Relaxed structures from a DFT study of Si substituting for Co at the asymmetric 61.9° grain boundary (1 -5 5)/(-7 -1 1) (Σ17) in fluorite CoSi2

They can include metastable forms and reference structures, such as a clean host or a free molecule. Learned potentials proposed many of the starting structures, and made any amorphous part.

A form of the boundary (Co70Si164), relaxed in r2SCAN:
234
Lattice="7.5173 0 -0.005 1.8793 13.4211 0.0005 -5.6572 4.4397 29.9221" pbc="T T T"
Si 3.767 1.312 0.185
Si 7.527 1.314 0.186
Co 1.889 2.628 0.38
Co 5.646 2.626 0.364
Si 3.763 3.946 0.57
Si 7.52 3.943 0.57
Si 3.766 6.573 0.938
Si 7.523 6.575 0.942
Co 1.884 7.89 1.105
Co 5.637 7.89 1.11
Si 3.758 9.21 1.293
Si 7.518 9.201 1.271
Si 7.524 11.862 1.647
Si 3.764 11.845 1.677
Co 1.885 13.168 1.879
Co 5.639 13.166 1.878
Si 1.877 1.067 2.062
Si 5.634 1.067 2.058
Si 1.898 3.682 2.421
Si 5.655 3.673 2.416
Co 3.787 4.991 2.626
Co 7.54 4.989 2.626
Si 1.903 6.314 2.78
Si 5.66 6.316 2.785
Si 1.893 8.94 3.122
Si 5.644 8.94 3.125
Co 7.504 10.269 3.315
Co 3.753 10.257 3.385
Si 1.867 11.6 3.525
Si 5.638 11.6 3.538
Si -0.006 0.798 3.909
Si 3.751 0.787 3.916
Co 1.891 2.131 4.131
Co 5.645 2.119 4.137
Si -0.006 3.439 4.327
Si 3.759 3.442 4.321
Si 3.801 6.012 4.643
Si 0.042 6.005 4.65
Si 7.564 8.642 4.849
Co 1.93 7.367 4.859
Co 5.697 7.37 4.875
Si 3.821 8.642 4.941
Si 7.53 11.33 5.286
Si 3.736 11.391 5.284
Co 1.854 12.662 5.646
Co 5.612 12.629 5.683
Si 3.709 13.985 5.709
Si 7.443 13.959 5.723
Si 1.812 3.182 6.133
Si 5.572 3.175 6.137
Si 1.833 5.745 6.393
Si 5.59 5.729 6.391
Co -0.056 4.48 6.471
Co 3.699 4.48 6.466
Si 2.398 8.187 6.943
Si 6.138 8.179 6.945
Si 0.582 9.638 7.139
Si 4.394 9.744 7.351
Si 6.301 11.372 7.529
Si 2.817 11.613 7.581
Si 4.666 13.149 7.819
Si 1.019 13.285 7.781
Si 1.201 1.693 8.048
Si 4.963 1.675 8.045
Si -0.803 3.513 8.422
Si 2.966 3.475 8.412
Si 0.785 5.465 8.657
Si 4.544 5.458 8.66
Co 0.796 11.237 8.725
Si 2.786 7.21 9.124
Si 6.58 7.24 9.123
Co 3.099 1.383 9.299
Co -0.648 1.471 9.322
Si 4.566 9.121 9.633
Si 0.836 9.128 9.668
Co -1.111 5.132 9.984
Co 2.642 5.088 9.968
Si 2.684 10.91 10.042
Si 6.501 10.967 10.058
Si 0.992 12.815 10.411
Si 4.787 12.784 10.414
Si 2.987 14.596 10.703
Si 6.75 14.608 10.711
Co 2.724 8.762 10.797
Co 6.443 8.809 10.773
Si -0.918 3.044 11.045
Si 2.847 3.011 11.028
Si 0.83 4.869 11.372
Si 4.591 4.868 11.367
Co 2.9 12.485 11.601
Co 6.629 12.518 11.667
Si -1.039 6.683 11.767
Si 2.727 6.653 11.765
Si 0.852 8.543 12.183
Si 4.619 8.531 12.192
Co 0.966 2.768 12.311
Co 4.72 2.78 12.314
Si -0.95 10.375 12.575
Si 2.809 10.358 12.566
Si 0.992 12.233 12.947
Si 4.733 12.243 12.973
Co 0.846 6.433 13.058
Co 4.608 6.419 13.066
Si 2.84 14.08 13.29
Si 6.589 14.104 13.317
Si -0.925 2.482 13.627
Si 2.83 2.495 13.635
Co 0.936 10.117 13.855
Co 4.695 10.116 13.856
Si 0.897 4.335 14.003
Si 4.65 4.331 14.011
Si -1.015 6.16 14.379
Si 2.738 6.165 14.373
Co 0.961 13.808 14.603
Co 4.703 13.828 14.618
Si 0.908 8.004 14.76
Si 4.658 8 14.755
Si -0.939 9.865 15.168
Si 2.812 9.861 15.162
Co -0.984 4.037 15.304
Co 2.759 4.057 15.32
Si 0.982 11.7 15.55
Si 4.734 11.705 15.544
Si -0.931 13.534 15.912
Si 2.823 13.53 15.919
Co -0.975 7.749 16.067
Co 2.783 7.747 16.068
Si 0.89 15.37 16.288
Si 4.644 15.383 16.296
Si -2.869 3.76 16.606
Si 0.88 3.785 16.633
Si -1.014 5.621 16.949
Co -0.888 11.445 16.857
Co 2.873 11.432 16.865
Si 2.727 5.632 16.976
Si 4.669 7.489 17.348
Si 0.911 7.507 17.357
Co -1 15.085 17.609
Co 2.753 15.097 17.612
Si -0.899 9.334 17.731
Si 2.868 9.322 17.74
Si 0.993 11.212 18.158
Si 4.759 11.181 18.156
Co -2.909 5.346 18.256
Co 0.82 5.38 18.322
Si -0.872 12.997 18.556
Si 2.89 12.996 18.551
Si 4.637 14.821 18.878
Si 0.872 14.854 18.894
Co -2.723 9.056 19.149
Co 0.995 9.103 19.126
Si -3.03 3.256 19.212
Si 0.732 3.268 19.22
Si 2.727 5.049 19.512
Si -1.068 5.08 19.509
Si -2.781 6.898 19.865
Si 1.035 6.954 19.88
Co 4.83 12.733 19.938
Co 1.078 12.777 19.955
Si -0.847 8.744 20.29
Si 2.884 8.737 20.255
Co -1.259 3.06 20.623
Co 4.367 16.393 20.601
Si -2.86 10.624 20.799
Si 0.934 10.654 20.799
Co 2.923 6.628 21.198
Si -0.824 12.407 21.263
Si 2.935 12.4 21.266
Si 0.754 14.39 21.511
Si 4.522 14.352 21.501
Si -1.244 16.189 21.878
Si 2.519 16.172 21.875
Si 2.7 4.579 22.142
Si -0.946 4.716 22.104
Si 0.902 6.252 22.341
Si -2.581 6.492 22.394
Si -0.675 8.121 22.572
Si 3.137 8.227 22.784
Si -2.418 9.686 22.978
Si 1.321 9.678 22.98
Si -1.871 12.135 23.531
Si 1.886 12.119 23.53
Co 0.021 13.384 23.457
Co 3.776 13.385 23.452
Si -1.852 14.69 23.786
Si 1.908 14.682 23.79
Si -3.724 3.905 24.2
Si 0.01 3.88 24.214
Co -1.893 5.236 24.239
Co 1.865 5.202 24.276
Si -3.811 6.535 24.637
Si -0.017 6.474 24.639
Si -0.102 9.222 24.982
Co -1.978 10.494 25.048
Si -3.845 9.223 25.074
Co 1.789 10.497 25.064
Si -0.082 11.853 25.28
Si 3.678 11.86 25.273
Si -0.04 14.422 25.602
Si 3.725 14.425 25.596
Co -1.925 15.746 25.786
Co 1.828 15.734 25.792
Si -0.031 17.078 26.006
Si 3.726 17.067 26.014
Si -1.919 6.265 26.385
Si 1.853 6.265 26.398
Co -0.033 7.607 26.538
Co -3.784 7.596 26.607
Si -1.925 8.925 26.798
Si 1.826 8.924 26.801
Si -1.941 11.549 27.138
Si 1.816 11.551 27.143
Co -3.82 12.876 27.297
Co -0.068 12.873 27.297
Si -1.936 14.191 27.507
Si 1.821 14.182 27.502
Si -1.915 16.798 27.865
Si 1.842 16.798 27.86
Co -1.92 4.699 28.044
Co 1.834 4.697 28.044
Si -0.045 6.02 28.245
Si -3.804 6.002 28.275
Si -0.039 8.655 28.63
Si -3.798 8.663 28.651
Co -1.918 9.974 28.812
Co 1.835 9.975 28.817
Si -3.804 11.29 28.981
Si -0.046 11.292 28.985
Si -3.801 13.922 29.353
Si -0.044 13.919 29.353
Co 1.83 15.237 29.543
Co -1.926 15.238 29.559
Si -3.807 16.55 29.736
Si -0.048 16.552 29.738

A form of the boundary (Co72Si168), relaxed in r2SCAN:
240
Lattice="7.5173 0 0.0023 1.8793 13.4211 0.0074 -5.3583 8.3339 30.785" pbc="T T T"
Si 3.758 1.303 0.206
Si 7.517 1.303 0.207
Co 1.873 2.639 0.374
Co 5.632 2.639 0.374
Si 3.752 3.963 0.581
Si 7.51 3.963 0.581
Si 3.763 6.577 0.903
Si 7.522 6.577 0.903
Co 1.883 7.889 1.13
Co 5.641 7.889 1.131
Si 3.758 9.216 1.274
Si 7.517 9.216 1.274
Si 3.769 11.805 1.694
Si 7.528 11.805 1.694
Co 1.894 13.119 1.886
Co 5.652 13.12 1.888
Si 1.893 1.059 2.038
Si 5.651 1.059 2.038
Si 1.876 3.707 2.402
Si 5.635 3.707 2.402
Co 3.739 5.05 2.641
Co 7.497 5.05 2.641
Si 1.864 6.334 2.82
Si 5.623 6.334 2.82
Si 1.886 8.96 3.076
Si 5.644 8.96 3.076
Co 3.775 10.146 3.425
Co 7.534 10.146 3.425
Si 1.884 11.558 3.539
Si 5.643 11.558 3.539
Si 1.906 14.251 3.866
Si 5.665 14.251 3.869
Co 1.902 2.168 4.108
Co 5.661 2.168 4.108
Si 0.048 3.472 4.313
Si 3.806 3.472 4.315
Si 0.043 6.074 4.638
Si 3.802 6.074 4.64
Si 3.651 8.492 4.954
Si 7.41 8.492 4.954
Si 3.746 11.38 5.314
Si 7.505 11.38 5.314
Co 1.884 12.666 5.604
Co 5.643 12.666 5.606
Si 3.765 13.952 5.592
Si 7.523 13.952 5.592
Si 2.055 3.194 6.124
Si 5.814 3.194 6.124
Co 0.181 4.619 6.419
Co 3.939 4.619 6.422
Si 1.667 8.163 6.494
Si 5.425 8.162 6.493
Si 2.02 5.838 6.591
Si 5.779 5.838 6.591
Si 3.277 9.841 7.167
Si 7.036 9.841 7.167
Si 1.274 11.586 7.499
Si 5.033 11.586 7.502
Si 2.727 13.59 7.784
Si 6.486 13.59 7.784
Si 0.943 15.26 8.1
Si 4.701 15.26 8.103
Co 1.396 9.474 8.326
Co 5.155 9.473 8.328
Si 0.924 3.6 8.45
Si 4.682 3.6 8.45
Si -0.747 5.453 8.746
Si 3.012 5.453 8.748
Co 0.846 13.142 9.068
Co 4.604 13.142 9.07
Si 1.27 7.404 9.255
Si 5.029 7.403 9.257
Co -0.96 3.411 9.736
Co 2.799 3.411 9.738
Si -0.561 9.189 9.691
Si 3.197 9.189 9.693
Si 1.109 11.052 10.06
Si 4.868 11.052 10.062
Co -0.6 7.003 10.407
Co 3.159 7.003 10.409
Si 2.81 12.881 10.428
Si 6.568 12.881 10.428
Si 0.968 14.732 10.778
Si 4.726 14.732 10.78
Si 0.963 3.13 11.113
Si 4.722 3.13 11.113
Co -0.765 10.765 11.313
Co 2.994 10.765 11.315
Si -0.801 4.941 11.478
Si 2.957 4.941 11.48
Si 1.218 6.794 11.815
Si 4.977 6.794 11.817
Co 2.853 14.463 12.058
Co 6.612 14.463 12.058
Si -0.72 8.617 12.187
Si 3.039 8.617 12.189
Si 1.109 10.509 12.632
Si 4.868 10.509 12.635
Co 1.082 4.71 12.767
Co 4.84 4.71 12.767
Si -0.825 12.351 12.999
Si 2.934 12.351 13.001
Si 0.994 14.183 13.359
Si 4.753 14.183 13.361
Co 1.157 8.368 13.476
Co 4.916 8.368 13.478
Si 2.921 16.036 13.734
Si 6.679 16.036 13.734
Si -0.798 4.439 14.073
Si 2.96 4.439 14.075
Co 1.052 12.086 14.314
Co 4.811 12.086 14.316
Si 1.124 6.278 14.447
Si 4.882 6.278 14.449
Si -0.734 8.106 14.797
Si 3.025 8.106 14.799
Co 1.04 15.76 15.032
Co 4.799 15.76 15.035
Si 1.114 9.95 15.178
Si 4.872 9.95 15.18
Si -0.825 11.821 15.608
Si 2.934 11.821 15.61
Co -0.752 6.011 15.753
Co 3.007 6.011 15.755
Si 1.023 13.665 15.988
Si 4.781 13.665 15.991
Si -0.835 15.493 16.338
Si 2.924 15.493 16.341
Co -0.763 9.684 16.471
Co 2.996 9.684 16.474
Si 1.087 17.332 16.713
Si 4.846 17.332 16.715
Si -2.632 5.734 17.053
Si 1.127 5.734 17.053
Co -0.868 13.403 17.309
Co 2.891 13.403 17.312
Si -0.705 7.588 17.427
Si 3.053 7.588 17.429
Si 1.114 9.419 17.786
Si 4.873 9.42 17.789
Co -0.793 17.061 18.021
Co 2.966 17.061 18.021
Si -0.82 11.261 18.153
Si 2.939 11.261 18.155
Si 1.008 13.154 18.598
Si 4.767 13.154 18.6
Co -2.564 7.307 18.73
Co 1.194 7.307 18.73
Si -0.929 14.977 18.97
Si 2.829 14.977 18.972
Si 1.09 16.83 19.308
Si 4.849 16.829 19.31
Co 1.054 11.005 19.472
Co 4.812 11.005 19.474
Si -0.674 18.641 19.675
Si 3.084 18.641 19.675
Si -0.679 7.039 20.008
Si 3.08 7.039 20.01
Si -2.521 8.89 20.359
Si 1.238 8.89 20.359
Co 0.889 14.768 20.378
Co 4.648 14.768 20.38
Si -0.82 10.719 20.725
Si 2.938 10.719 20.728
Co 1.249 18.359 21.049
Si 0.85 12.582 21.095
Si 4.609 12.582 21.097
Co 5.007 18.359 21.051
Si -0.981 14.367 21.53
Si 2.777 14.367 21.533
Co -0.557 8.629 21.718
Co 3.202 8.629 21.72
Si 1.036 16.317 22.039
Si 4.794 16.317 22.042
Si -0.635 18.171 22.337
Si 3.124 18.171 22.337
Co -1.108 12.297 22.459
Co 2.651 12.297 22.462
Si -0.654 6.511 22.685
Si 3.105 6.511 22.687
Si -2.438 8.181 23.004
Si 1.32 8.181 23.003
Si -0.985 10.184 23.286
Si 2.774 10.185 23.288
Si -2.988 11.93 23.62
Si 0.771 11.93 23.62
Si -1.731 15.933 24.197
Si 2.028 15.933 24.197
Si -1.378 13.608 24.294
Si 2.381 13.608 24.294
Co 0.108 17.151 24.366
Co 3.867 17.151 24.368
Si -1.766 18.576 24.663
Si 1.992 18.576 24.663
Si -3.476 7.819 25.195
Si 0.283 7.819 25.195
Co -1.595 9.105 25.182
Co 2.164 9.105 25.184
Si -3.458 10.391 25.473
Si 0.301 10.391 25.473
Si -3.362 13.278 25.834
Si 0.397 13.278 25.834
Si 0.246 15.697 26.147
Si 4.005 15.697 26.15
Si 0.241 18.298 26.472
Si 4 18.298 26.475
Co -1.613 19.602 26.679
Co 2.145 19.602 26.679
Si -1.618 7.52 26.919
Si 2.141 7.52 26.921
Si -1.595 10.212 27.248
Si 2.163 10.212 27.248
Co -3.486 11.625 27.362
Co 0.272 11.625 27.362
Si -1.597 12.81 27.711
Si 2.162 12.81 27.711
Si -1.576 15.437 27.968
Si 2.183 15.437 27.968
Co -3.45 16.72 28.147
Co 0.309 16.72 28.147
Si -1.587 18.064 28.386
Si 2.171 18.064 28.386
Si -1.604 20.712 28.749
Si 2.155 20.712 28.749
Co -1.605 8.651 28.899
Co 2.154 8.651 28.902
Si -3.48 9.966 29.094
Si 0.278 9.966 29.094
Si -3.469 12.555 29.514
Si 0.289 12.555 29.514
Co -1.594 13.882 29.657
Co 2.165 13.882 29.657
Si -3.475 15.194 29.885
Si 0.284 15.194 29.885
Si -3.463 17.808 30.207
Si 0.296 17.808 30.207
Co -1.584 19.131 30.413
Co 2.174 19.131 30.413
Si -3.469 20.468 30.581
Si 0.29 20.468 30.581

A form of the boundary (Co70Si164), relaxed in r2SCAN:
234
Lattice="7.5173 0 0.0038 1.8793 13.4211 0.0033 -5.7137 6.7388 30.2539" pbc="T T T"
Si 3.758 1.351 0.21
Si 7.517 1.351 0.21
Co 1.875 2.681 0.408
Co 5.633 2.68 0.406
Si 3.75 4.001 0.61
Si 7.507 4 0.61
Si 3.763 6.572 0.933
Si 7.522 6.571 0.936
Co 1.885 7.872 1.126
Co 5.641 7.872 1.128
Si 3.763 9.178 1.264
Si 7.521 9.174 1.26
Si 3.766 11.824 1.625
Si 7.524 11.828 1.62
Co 1.881 13.148 1.826
Co 5.64 13.147 1.832
Si 1.879 1.055 2.03
Si 5.637 1.056 2.031
Si 1.874 3.726 2.447
Si 5.63 3.724 2.448
Co 3.758 5.072 2.695
Co 7.514 5.066 2.692
Si 1.869 6.367 2.887
Si 5.632 6.37 2.891
Si 1.909 8.905 3.154
Si 5.673 8.909 3.153
Co 3.785 10.211 3.306
Co 7.545 10.215 3.292
Si 1.901 11.557 3.437
Si 5.657 11.555 3.44
Si 1.868 14.186 3.867
Si 5.63 14.172 3.876
Co 1.848 2.096 4.097
Co 5.596 2.098 4.102
Si -0.04 3.439 4.279
Si 3.716 3.449 4.288
Si -0.022 6.058 4.759
Si 3.738 6.068 4.764
Si 3.784 8.72 4.998
Si 7.546 8.734 4.997
Co 1.877 7.463 5.063
Co 5.661 7.478 5.071
Si 3.818 11.337 5.202
Si 7.585 11.345 5.182
Co 2.01 12.551 5.537
Co 5.769 12.528 5.554
Si 3.866 13.931 5.684
Si 7.606 13.928 5.687
Si 1.755 3.228 6.006
Si 5.5 3.225 6.012
Co -0.146 4.419 6.44
Co 3.605 4.446 6.459
Si 1.712 5.8 6.617
Si 5.494 5.788 6.602
Si 2.202 8.696 6.938
Si 5.849 8.63 7.011
Si 1.25 10.846 7.107
Si 4.984 10.845 7.162
Si 2.756 12.715 7.681
Si 6.514 12.676 7.717
Si 0.901 14.342 7.955
Si 4.666 14.379 7.963
Si 0.729 2.751 8.175
Si 4.481 2.777 8.181
Si -0.851 4.662 8.617
Si 2.912 4.726 8.641
Si 1.065 6.529 8.91
Si 4.868 6.552 8.895
Co 0.898 12.183 8.917
Co 4.6 12.243 8.929
Si -0.808 8.329 9.21
Si 2.808 8.542 9.27
Co -1.168 2.588 9.503
Co 2.591 2.65 9.523
Si 1.007 10.128 9.881
Si 4.498 10.182 9.884
Co -0.786 6.253 10.182
Co 2.981 6.432 10.162
Si 6.505 12.024 10.217
Si 2.751 12.043 10.268
Si 0.817 13.902 10.544
Si 4.583 13.935 10.554
Co -1.02 9.836 10.914
Si 2.654 15.73 10.868
Si 6.417 15.734 10.875
Si -0.968 4.165 11.22
Si 2.808 4.234 11.215
Si 1.029 6.024 11.559
Si 4.785 6.022 11.568
Co 6.468 13.641 11.816
Co 2.711 13.658 11.826
Si -0.917 7.78 11.969
Si 2.862 7.818 11.991
Si 0.871 9.681 12.323
Si 4.675 9.663 12.341
Co 0.928 3.923 12.475
Co 4.669 3.923 12.482
Si -1.013 11.498 12.692
Si 2.753 11.553 12.721
Si 0.837 13.407 13.119
Si 4.609 13.398 13.127
Co 0.993 7.6 13.23
Co 4.717 7.587 13.275
Si 2.765 15.248 13.475
Si 6.516 15.24 13.47
Si -0.965 3.64 13.788
Si 2.791 3.619 13.804
Co 0.883 11.247 13.958
Co 4.612 11.233 13.973
Si 0.945 5.486 14.172
Si 4.692 5.475 14.186
Si -0.907 7.339 14.565
Si 2.835 7.314 14.596
Co 0.883 14.981 14.775
Co 4.636 14.95 14.797
Si 0.949 9.156 14.935
Si 4.697 9.154 14.974
Si -0.999 11.011 15.281
Si 2.749 11.01 15.32
Co -0.938 5.215 15.459
Co 2.815 5.184 15.48
Si 4.605 12.826 15.69
Si 0.863 12.851 15.659
Si -0.994 14.69 16.069
Si 2.753 14.679 16.084
Co -0.914 8.932 16.282
Co 2.815 8.919 16.298
Si 0.907 16.546 16.451
Si 4.664 16.525 16.467
Si -2.817 4.925 16.785
Si 0.933 4.917 16.781
Co -1.019 12.578 16.98
Co 2.706 12.565 17.025
Si -0.911 6.767 17.128
Si 2.861 6.758 17.136
Si 0.945 8.612 17.534
Si 4.711 8.667 17.563
Co -0.971 16.242 17.773
Co 2.77 16.242 17.78
Si -0.977 10.503 17.914
Si 2.827 10.485 17.932
Si 0.837 12.347 18.264
Si 4.616 12.385 18.286
Co -2.77 6.524 18.439
Co 0.987 6.507 18.429
Si -1.087 14.143 18.687
Si 2.669 14.141 18.696
Si 0.89 15.931 19.04
Si 4.666 16.001 19.036
Co -2.799 10.329 19.337
Si -2.718 4.431 19.38
Si 1.044 4.435 19.387
Si -0.884 6.23 19.702
Si 2.881 6.263 19.712
Si -2.806 8.141 20.038
Si 0.948 8.123 19.987
Co 0.717 13.733 20.093
Co 4.484 13.912 20.073
Si -0.8 9.983 20.371
Si 2.691 10.038 20.374
Co 1.107 17.515 20.732
Co 4.866 17.578 20.752
Si 0.89 11.624 20.985
Si 4.506 11.836 21.045
Co -0.902 7.922 21.326
Co 2.8 7.982 21.338
Si 2.633 13.636 21.345
Si -1.169 13.613 21.36
Si 0.786 15.439 21.614
Si 4.549 15.503 21.639
Si -0.783 17.388 22.074
Si 2.97 17.414 22.081
Si -0.968 5.787 22.292
Si 2.797 5.823 22.3
Si -2.816 7.489 22.539
Si 0.943 7.45 22.574
Si -1.286 9.32 23.093
Si 2.448 9.32 23.149
Si -2.151 11.536 23.244
Si 1.497 11.469 23.317
Si 1.986 14.365 23.638
Si -1.796 14.378 23.653
Co 0.093 15.719 23.796
Co 3.845 15.746 23.815
Si -1.801 16.94 24.243
Si 1.943 16.937 24.249
Si -3.908 6.237 24.568
Si -0.168 6.235 24.571
Co -2.071 7.638 24.701
Co 1.688 7.614 24.718
Si -3.887 8.82 25.073
Si -0.12 8.828 25.053
Co -1.962 12.687 25.184
Co 1.821 12.703 25.192
Si -3.847 11.431 25.258
Si -0.086 11.446 25.257
Si -0.04 14.097 25.491
Si 3.72 14.108 25.496
Si -0.018 16.716 25.967
Si 3.739 16.726 25.976
Co -1.897 18.067 26.153
Co 1.851 18.069 26.158
Si -1.932 5.993 26.379
Si 1.83 5.98 26.388
Si -1.959 8.61 26.816
Si 1.797 8.608 26.819
Co -0.087 9.954 26.949
Co -3.846 9.95 26.963
Si -1.975 11.256 27.102
Si 1.789 11.26 27.102
Si -1.934 13.795 27.365
Si 1.83 13.798 27.368
Co -3.816 15.099 27.563
Co -0.06 15.093 27.561
Si -1.932 16.441 27.807
Si 1.825 16.439 27.808
Si -1.939 19.11 28.224
Si 1.819 19.111 28.225
Co -1.941 7.018 28.423
Co 1.817 7.017 28.429
Si -3.826 8.337 28.635
Si -0.068 8.341 28.63
Si -3.823 10.991 28.995
Si -0.065 10.988 28.991
Co -1.943 12.294 29.127
Co 1.813 12.294 29.13
Si -3.823 13.595 29.32
Si -0.065 13.593 29.323
Si -3.809 16.165 29.645
Si -0.052 16.164 29.645
Co -1.935 17.485 29.849
Co 1.823 17.484 29.847
Si -3.819 18.814 30.045
Si -0.06 18.815 30.045

A form of the boundary (Co70Si164), relaxed in r2SCAN:
234
Lattice="7.5173 0 0.0051 1.8793 13.4211 0.0108 -5.8559 4.4215 29.9222" pbc="T T T"
Si 3.765 1.32 0.191
Si 7.523 1.329 0.191
Co 1.886 2.64 0.393
Co 5.642 2.641 0.395
Si 7.52 3.95 0.574
Si 3.759 3.962 0.582
Si 3.758 6.57 0.948
Si 7.529 6.562 0.946
Co 1.875 7.895 1.12
Co 5.644 7.873 1.102
Si 3.764 9.196 1.268
Si 7.509 9.209 1.286
Si 7.528 11.846 1.633
Si 3.764 11.857 1.623
Co 1.883 13.17 1.855
Co 5.647 13.172 1.869
Si 1.871 1.069 2.06
Si 5.642 1.077 2.061
Si 5.648 3.678 2.442
Si 1.902 3.655 2.46
Co 3.772 4.991 2.645
Co 7.548 4.971 2.648
Si 1.897 6.324 2.804
Si 5.659 6.307 2.785
Si 5.627 8.927 3.11
Si 1.887 8.96 3.14
Co 3.747 10.281 3.308
Co 7.475 10.283 3.35
Si 1.874 11.586 3.499
Si 5.611 11.609 3.49
Si -0.004 0.791 3.894
Si 3.773 0.776 3.892
Co 1.924 2.054 4.193
Co 5.64 2.11 4.161
Si 0.009 3.419 4.33
Si 3.751 3.452 4.342
Si 0.045 6.031 4.65
Si 3.784 6.038 4.652
Co 1.937 7.406 4.884
Co 5.684 7.362 4.856
Si 7.543 8.636 4.895
Si 3.853 8.724 4.967
Si 3.817 11.328 5.28
Si 7.513 11.321 5.273
Co 1.833 12.615 5.615
Si 7.426 13.918 5.704
Si 3.639 13.949 5.821
Si 5.559 3.196 6.146
Si 1.793 3.193 6.151
Si 1.826 5.776 6.401
Si 5.578 5.756 6.397
Co -0.069 4.501 6.455
Co 3.678 4.497 6.482
Si 5.842 8.281 6.925
Si 2.486 8.268 6.967
Co 4.236 9.832 7.055
Si 2.247 11.023 7.184
Si 6.197 11.231 7.228
Si 0.453 9.385 7.271
Si 5.116 13.402 7.57
Si 1.1 13.185 7.769
Si 4.96 1.694 8.019
Si 1.172 1.667 8.074
Si -0.768 3.499 8.404
Si 2.923 3.509 8.426
Si 0.743 5.49 8.65
Si 4.492 5.452 8.664
Co 0.564 11.16 8.712
Si 4.243 11.37 8.665
Si 2.703 7.191 9.11
Si 6.479 7.228 9.081
Co -0.706 1.414 9.281
Co 3.087 1.449 9.304
Si 4.485 9.041 9.419
Si 0.729 9.056 9.674
Co -1.152 5.099 9.963
Co 2.596 5.1 9.992
Si 2.435 10.897 10.087
Si 6.34 10.951 10.083
Si 0.864 12.776 10.379
Si 4.709 12.917 10.492
Si 2.908 14.606 10.704
Si 6.709 14.605 10.72
Co 2.646 8.746 10.772
Co 6.318 8.774 10.759
Si -0.977 3.029 11.025
Si 2.785 3.028 11.036
Si 0.772 4.868 11.364
Si 4.541 4.868 11.372
Co 2.778 12.508 11.629
Si -1.11 6.666 11.747
Co 6.528 12.513 11.698
Si 2.667 6.656 11.771
Si 0.762 8.533 12.168
Si 4.517 8.532 12.176
Co 0.9 2.767 12.305
Co 4.663 2.774 12.314
Si -1.05 10.357 12.55
Si 2.729 10.357 12.552
Co 0.779 6.434 13.05
Si 0.895 12.239 12.96
Si 4.623 12.238 12.987
Co 4.543 6.421 13.073
Si 2.747 14.089 13.309
Si 6.503 14.106 13.333
Si -0.991 2.48 13.619
Si 2.761 2.484 13.624
Co 0.849 10.112 13.832
Co 4.603 10.111 13.851
Si 0.828 4.335 13.988
Si 4.586 4.327 14.006
Si -1.081 6.163 14.369
Si 2.67 6.168 14.378
Co 0.869 13.818 14.616
Co 4.611 13.826 14.628
Si 0.837 8.005 14.755
Si 4.588 8.002 14.76
Si -1.027 9.862 15.158
Si 2.724 9.859 15.163
Co -1.05 4.038 15.29
Co 2.692 4.046 15.302
Si 0.891 11.695 15.54
Si 4.642 11.701 15.549
Si -1.025 13.536 15.912
Si 2.733 13.528 15.93
Co -1.042 7.753 16.067
Co 2.712 7.752 16.086
Si 0.8 15.379 16.294
Si 4.552 15.383 16.299
Si -2.942 3.757 16.585
Si 0.814 3.775 16.609
Co -0.982 11.443 16.845
Si -1.062 5.626 16.931
Co 2.782 11.429 16.868
Si 2.667 5.625 16.958
Si 0.832 7.507 17.366
Si 4.611 7.507 17.368
Co -1.102 15.089 17.604
Co 2.661 15.097 17.613
Si -0.956 9.332 17.742
Si 2.799 9.33 17.75
Si 0.894 11.207 18.147
Co -2.967 5.35 18.22
Si 4.671 11.197 18.171
Co 0.783 5.356 18.289
Si -0.98 12.995 18.546
Si 2.789 12.996 18.554
Si 0.776 14.835 18.882
Si 4.538 14.834 18.893
Co 0.915 9.118 19.146
Si -3.148 3.259 19.198
Si 0.653 3.258 19.214
Co -2.757 9.09 19.159
Si -1.148 4.947 19.426
Si 2.698 5.088 19.538
Si -2.779 6.912 19.835
Si 1.126 6.967 19.831
Co 0.965 12.764 19.926
Co 4.713 12.765 19.955
Si 2.832 8.808 20.244
Si -0.923 8.823 20.499
Co 0.474 16.414 20.614
Co 4.267 16.45 20.637
Si -2.918 10.636 20.837
Si 0.858 10.672 20.808
Co 2.997 6.704 21.206
Si -0.682 6.493 21.253
Si -0.931 12.412 21.254
Si 2.819 12.374 21.268
Si 0.638 14.355 21.492
Si 4.329 14.365 21.514
Si 2.389 16.196 21.844
Si -1.399 16.17 21.899
Si 2.461 4.678 22.149
Si -1.555 4.462 22.348
Si 3.108 8.479 22.647
Si -2.636 6.633 22.69
Si 1.314 6.841 22.734
Co -0.675 8.032 22.863
Si -2.281 9.583 22.993
Si 1.075 9.596 22.951
Co -0.117 13.366 23.436
Si -2.017 12.108 23.521
Si 1.735 12.088 23.517
Co 3.63 13.363 23.463
Si -1.998 14.668 23.772
Si 1.768 14.671 23.767
Si -0.078 3.915 24.096
Si -3.865 3.946 24.214
Co 1.728 5.248 24.303
Si -3.952 6.543 24.645
Si -0.256 6.536 24.638
Si -0.292 9.14 24.951
Si -3.982 9.228 25.023
Co 1.624 10.457 25.034
Co -2.123 10.502 25.062
Si -0.223 11.826 25.266
Si 3.516 11.833 25.268
Si -0.19 14.412 25.576
Si 3.553 14.445 25.588
Co 1.637 15.81 25.725
Co -2.079 15.754 25.756
Si -0.212 17.088 26.026
Si 3.565 17.073 26.024
Si -2.049 6.255 26.428
Si 1.687 6.278 26.419
Co -3.914 7.581 26.568
Co -0.186 7.582 26.61
Si -2.066 8.937 26.808
Si 1.674 8.904 26.778
Si 1.664 11.539 27.114
Si -2.098 11.557 27.133
Co -3.987 12.893 27.27
Co -0.211 12.872 27.273
Si -2.087 14.186 27.476
Si 1.659 14.209 27.458
Si -2.081 16.787 27.857
Si 1.69 16.795 27.858
Co -2.086 4.691 28.049
Co 1.678 4.694 28.063
Si -3.967 6.018 28.285
Si -0.203 6.007 28.295
Si -3.948 8.654 28.632
Si -0.203 8.668 28.65
Co -2.083 9.991 28.816
Co 1.686 9.969 28.798
Si -3.968 11.302 28.972
Si -0.197 11.293 28.97
Si -3.959 13.914 29.344
Si -0.198 13.902 29.336
Co -2.081 15.223 29.523
Co 1.675 15.223 29.525
Si -3.962 16.535 29.727
Si -0.204 16.543 29.727
